Relaxed structures from a DFT study of a free-standing 1.46 nm diameter [110] nanowire of NiAl (Pm-3m); 58 atoms per repeat

They can include metastable forms, forms that only their symmetry keeps from distorting, and reference structures, such as a clean host or a free molecule. Many lattices were held, and may come from another functional.

A wire (29 Al and 29 Ni atoms), relaxed in PBEsol:
58
Lattice="4.0469 0 0 0 25.1 0 0 -12.55 21.7372" pbc="T F F"
Ni 2.023 4.394 4.623
Ni 0 6.275 4.623
Ni 2.023 8.156 4.623
Al 0 4.202 5.821
Al 0 8.348 5.821
Al 2.023 2.279 5.884
Al 2.023 6.275 5.944
Al 2.023 10.272 5.884
Ni 0 2.224 7.309
Ni 0 10.326 7.309
Ni 2.023 4.25 7.355
Ni 0 6.275 7.383
Ni 2.023 8.3 7.355
Ni 2.023 0.478 7.462
Ni 2.023 12.072 7.462
Al 0 0.155 8.723
Al 0 4.242 8.718
Al 2.023 6.275 8.748
Al 0 8.308 8.718
Al 0 12.395 8.723
Al 2.023 2.294 8.786
Al 2.023 10.256 8.786
Ni 2.023 0.331 10.152
Ni 0 2.265 10.189
Ni 2.023 4.261 10.17
Ni 0 6.275 10.156
Ni 2.023 8.289 10.17
Ni 0 10.285 10.189
Ni 2.023 12.219 10.152
Al 0 0.102 11.522
Al 0 12.447 11.522
Al 2.023 2.251 11.585
Al 0 4.273 11.568
Al 2.023 6.275 11.589
Al 0 8.277 11.568
Al 2.023 10.299 11.585
Ni 2.023 0.323 12.897
Ni 2.023 12.227 12.897
Ni 0 2.307 12.972
Ni 2.023 4.245 13.009
Ni 0 6.275 12.959
Ni 2.023 8.305 13.009
Ni 0 10.243 12.972
Al 0 0.276 14.28
Al 0 12.273 14.28
Al 0 4.294 14.399
Al 2.023 6.275 14.442
Al 0 8.256 14.399
Al 2.023 2.146 14.508
Al 2.023 10.403 14.508
Ni 0 2.366 15.702
Ni 0 10.183 15.702
Ni 2.023 4.202 15.9
Ni 0 6.275 15.872
Ni 2.023 8.348 15.9
Al 0 4.237 17.182
Al 2.023 6.275 17.231
Al 0 8.313 17.182

A wire (29 Al and 29 Ni atoms), relaxed in r2SCAN:
58
Lattice="4.0469 0 0 0 25.1 0 0 -12.55 21.7372" pbc="T F F"
Ni 2.023 4.392 4.627
Ni 0 6.275 4.622
Ni 2.023 8.158 4.628
Al 0 4.206 5.828
Al 0 8.344 5.828
Al 2.023 2.286 5.897
Al 2.023 6.275 5.95
Al 2.023 10.265 5.898
Ni 0 2.229 7.31
Ni 0 10.321 7.311
Ni 2.023 4.249 7.357
Ni 0 6.275 7.394
Ni 2.023 8.301 7.358
Ni 2.023 0.471 7.457
Ni 2.023 12.078 7.458
Al 0 0.165 8.724
Al 0 4.243 8.727
Al 0 8.307 8.728
Al 0 12.385 8.724
Al 2.023 2.287 8.783
Al 2.023 6.275 8.756
Al 2.023 10.262 8.784
Ni 2.023 0.329 10.148
Ni 2.023 12.221 10.149
Ni 0 2.263 10.19
Ni 2.023 4.256 10.174
Ni 0 6.275 10.163
Ni 2.023 8.294 10.174
Ni 0 10.287 10.19
Al 0 0.111 11.522
Al 0 12.439 11.522
Al 2.023 2.251 11.587
Al 0 4.274 11.572
Al 2.023 6.275 11.588
Al 0 8.276 11.572
Al 2.023 10.299 11.587
Ni 2.023 0.323 12.897
Ni 2.023 12.227 12.897
Ni 0 2.305 12.974
Ni 2.023 4.245 13.01
Ni 0 6.275 12.958
Ni 2.023 8.305 13.01
Ni 0 10.245 12.975
Al 0 0.276 14.262
Al 0 12.275 14.262
Al 0 4.293 14.395
Al 2.023 6.275 14.435
Al 0 8.257 14.395
Al 2.023 2.146 14.501
Al 2.023 10.404 14.501
Ni 0 2.364 15.702
Ni 0 10.186 15.702
Ni 2.023 4.203 15.898
Ni 0 6.275 15.869
Ni 2.023 8.346 15.898
Al 0 4.248 17.168
Al 2.023 6.275 17.218
Al 0 8.303 17.169
